Relaxed structures from a DFT study of a Si dangling bond (backed by three C) near the interface of nitrided SiO2 on the polar faces of 4H-SiC

They can include metastable forms and reference structures, such as a clean host or a free molecule. Learned potentials proposed many of the starting structures, and made any amorphous part.

A reaction's end (C83H5N13O63Si122), relaxed in HSE06:
286
Lattice="11.0972 0 0 -0.4268 11.089 0 -0.4669 -0.38 26.8402" pbc="T T T"
C 7.992 0.699 0.561
C 2.033 2.059 0.731
C 3.29 7.291 0.706
C 0.206 7.943 0.694
C 10.132 2.938 0.82
C 6.338 6.516 0.764
N 5.009 1.376 0.949
C 1.217 5.058 0.885
N 8.376 8.785 0.911
N 5.408 9.565 0.892
N 10.547 10.968 0.92
N 7.098 3.607 0.994
N 4.196 4.283 0.996
N 9.249 5.822 1.03
N 2.453 10.248 0.964
Si 9.733 1.132 1.328
Si 5.028 7.853 1.305
Si 1.994 8.548 1.349
Si 10.048 9.286 1.314
Si 7.106 10.006 1.276
Si 1.58 0.323 1.378
Si 6.685 1.901 1.37
Si 3.763 2.588 1.384
Si 0.768 3.33 1.444
Si 2.948 5.516 1.444
Si 8.048 7.075 1.422
Si 4.141 10.757 1.385
Si 8.777 4.135 1.453
Si 5.845 4.777 1.454
Si -0.159 6.248 1.485
C 9.685 1.132 3.229
C 4.994 7.772 3.215
C 1.993 8.496 3.243
C 10.127 9.237 3.224
C 7.131 10.028 3.201
C 1.58 0.378 3.265
C 6.713 1.855 3.258
C 3.715 2.59 3.276
C 0.748 3.332 3.308
C 8.833 4.086 3.316
C 5.858 4.828 3.318
C 2.884 5.564 3.309
C -0.119 6.287 3.334
C 7.979 7.056 3.293
C 4.143 10.732 3.268
Si 6.278 0.139 3.892
Si 3.288 0.869 3.905
Si 0.302 1.603 3.897
Si 8.409 2.351 3.902
Si 5.429 3.088 3.91
Si 2.456 3.829 3.925
Si 10.549 4.559 3.934
Si 7.558 5.328 3.934
Si 4.585 6.062 3.918
Si 1.592 6.786 3.92
Si 9.69 7.537 3.917
Si 6.7 8.297 3.873
Si 3.71 9.005 3.877
Si 0.723 9.737 3.885
Si 8.84 10.485 3.858
C 6.277 0.137 5.79
C 3.291 0.872 5.796
C 0.301 1.606 5.786
C 8.413 2.349 5.792
C 5.434 3.093 5.796
C 2.449 3.834 5.806
C 10.55 4.568 5.811
C 7.558 5.324 5.812
C 4.581 6.062 5.802
C 1.589 6.79 5.807
C 9.688 7.536 5.8
C 6.695 8.282 5.778
C 3.711 9.003 5.781
C 0.728 9.735 5.78
C 8.837 10.478 5.761
Si 1.582 0.369 6.402
Si 9.691 1.108 6.397
Si 6.708 1.859 6.421
Si 3.729 2.599 6.415
Si 0.737 3.334 6.413
Si 8.834 4.083 6.411
Si 5.853 4.823 6.426
Si 2.877 5.563 6.42
Si -0.127 6.303 6.414
Si 7.979 7.05 6.423
Si 4.995 7.783 6.422
Si 2.008 8.512 6.427
Si 10.118 9.257 6.415
Si 7.13 9.998 6.41
Si 4.142 10.728 6.417
C 1.585 0.364 8.281
C 9.69 1.103 8.274
C 6.707 1.863 8.308
C 3.734 2.604 8.292
C 0.737 3.337 8.293
C 8.828 4.089 8.281
C 5.848 4.822 8.312
C 2.879 5.562 8.296
C -0.133 6.309 8.289
C 7.981 7.045 8.313
C 4.993 7.778 8.312
C 2.006 8.511 8.323
C 10.12 9.26 8.307
C 7.128 9.995 8.303
C 4.14 10.727 8.312
Si -0.116 -0.105 8.934
Si 7.987 0.63 8.932
Si 4.998 1.366 8.938
Si 2.036 2.078 8.886
Si 10.093 2.837 8.864
Si 7.131 3.593 8.935
Si 4.145 4.327 8.949
Si 1.164 5.097 8.889
Si 9.268 5.806 8.932
Si 6.273 6.547 8.944
Si 8.413 8.772 8.939
Si 5.42 9.495 8.945
Si 3.288 7.279 8.956
Si 0.292 8.022 8.951
Si 2.43 10.235 8.954
C 2.046 2.067 10.745
C 10.085 2.836 10.71
C 1.165 5.11 10.748
C -0.109 -0.096 10.838
C 7.988 0.635 10.827
C 4.992 1.367 10.831
C 7.138 3.599 10.827
C 9.271 5.803 10.833
C 6.275 6.546 10.838
C 8.415 8.78 10.831
C 5.413 9.485 10.842
C 4.147 4.33 10.856
C 3.279 7.271 10.86
C 0.279 8.018 10.858
C 2.423 10.23 10.863
Si 0.732 3.335 11.138
Si 9.709 1.145 11.431
Si 6.7 1.875 11.436
Si 8.866 4.064 11.432
Si 7.99 7.05 11.435
Si 7.119 10.001 11.447
Si 1.59 0.396 11.5
Si 3.705 2.602 11.459
Si 5.866 4.823 11.479
Si 2.844 5.542 11.488
Si -0.121 6.277 11.487
Si 4.984 7.752 11.488
Si 1.984 8.496 11.484
Si 10.117 9.282 11.473
Si 4.14 10.727 11.458
C 0.734 3.33 12.861
C 9.727 1.172 13.33
C 6.683 1.887 13.304
C 8.904 4.051 13.344
C 7.992 7.066 13.303
C 7.106 10.007 13.331
C 4.136 10.714 13.346
C 3.687 2.615 13.366
C 5.907 4.834 13.393
C 2.823 5.504 13.422
C -0.13 6.253 13.441
C 4.967 7.722 13.408
C 1.966 8.486 13.367
C 10.11 9.314 13.384
C 1.591 0.418 13.487
Si 6.253 0.163 13.939
Si 0.359 1.842 13.885
Si 8.407 2.361 13.915
Si 2.21 3.738 13.878
Si -0.374 4.382 13.888
Si 7.668 5.333 13.92
Si 3.684 8.985 13.925
Si 8.798 10.557 13.933
Si 3.334 0.891 13.999
Si 5.421 3.13 13.987
Si 9.675 7.584 13.952
Si 6.682 8.268 13.955
Si 4.551 5.962 14.055
Si 1.567 6.734 14.079
Si 0.718 9.745 14.063
C 0.733 3.3 15.174
O 7.995 5.428 15.528
O 3.475 8.956 15.543
O 3.637 0.975 15.621
O 8.397 2.195 15.554
O 6.571 8.252 15.585
O 8.53 10.733 15.571
N 6.298 0.428 15.678
N 5.372 3.108 15.748
O 4.525 5.66 15.69
N 9.507 7.777 15.672
N 0.735 9.43 15.809
N 1.635 6.801 15.857
H 7.326 8.598 16.066
Si 7.914 0.768 16.18
Si 5.052 1.472 16.283
H 0.716 3.271 16.261
Si 2.132 8.444 16.281
Si 9.006 6.306 16.427
Si 5.01 4.497 16.73
O 10.381 5.444 16.699
Si -0.606 8.773 16.695
Si 0.626 6.261 17.178
O 6.127 5.182 17.697
O 8.238 6.762 17.744
O 0.038 7.684 17.722
O 7.915 0.871 17.759
O 3.932 3.93 17.845
O 2.581 8.438 17.81
O 9.777 9.689 17.822
O 4.901 1.515 17.898
Si 6.884 6.347 18.512
O 1.168 5.663 18.609
O 5.985 7.678 18.703
O 0.28 0.654 18.818
Si 3.997 2.579 18.75
O 2.51 1.988 18.947
Si 10.015 10.473 19.212
Si 7.624 0.382 19.261
Si 2.469 8.861 19.347
O 6.033 10.34 19.307
O 2.069 10.425 19.376
Si 1.719 0.745 19.56
Si 5.539 8.842 19.735
O 9 -0.256 19.767
O 7.451 5.801 19.918
Si 0.686 6.382 20.024
O 3.95 8.782 19.968
O 7.42 1.724 20.129
O 10.149 6.208 20.119
O 1.434 7.842 20.082
O 4.612 2.759 20.224
O -0.378 9.829 20.561
Si 8.811 5.508 20.743
O 8.928 3.881 20.852
H 4.11 5.771 20.928
O 6.211 8.471 21.148
O 1.413 0.882 21.158
H 4.801 5.82 21.203
Si 7.916 2.703 21.33
O 1.193 5.674 21.395
Si 5.128 2.6 21.741
Si 0.209 10.697 21.825
O 6.543 3.38 21.878
O 5.456 1.068 22.175
O 8.569 6.111 22.214
O 7.621 10.417 22.16
O 8.637 1.837 22.496
Si 6.62 9.209 22.505
O 10.529 0.072 22.771
O 3.996 3.1 22.762
O 1.262 9.938 22.796
Si 8.972 0.335 23.003
Si 1.296 5.778 22.999
O 5.345 9.816 23.279
O 7.355 8.15 23.43
O 1.849 4.366 23.52
Si 7.74 6.599 23.488
O 2.334 6.92 23.463
Si 5.297 0.238 23.553
O 6.405 5.706 23.684
O -0.09 6.102 23.753
O 3.736 0.216 23.88
Si 3.193 3.66 24.033
Si 2.039 10.367 24.158
O 8.62 0.018 24.568
O 4.583 7.318 24.681
O 6.146 0.871 24.799
O 4.202 4.684 24.773
Si 5.294 5.868 24.834
O 8.648 6.532 24.802
Si 2.989 7.528 24.797
O 2.558 9.059 24.924
O 1.519 0.145 25.13
O 2.647 2.548 25.075
Si 10.13 6.045 25.11
O -0.045 2.169 25.232
O 8.281 2.362 25.369
Si 7.609 0.864 25.526
O 9.979 4.47 25.491
Si 1.433 1.661 25.693
Si 9.74 2.911 25.845
O 2.547 6.721 26.141
O -0.295 7.137 26.142
O 6.104 5.878 26.224
H 0.789 4.683 26.636
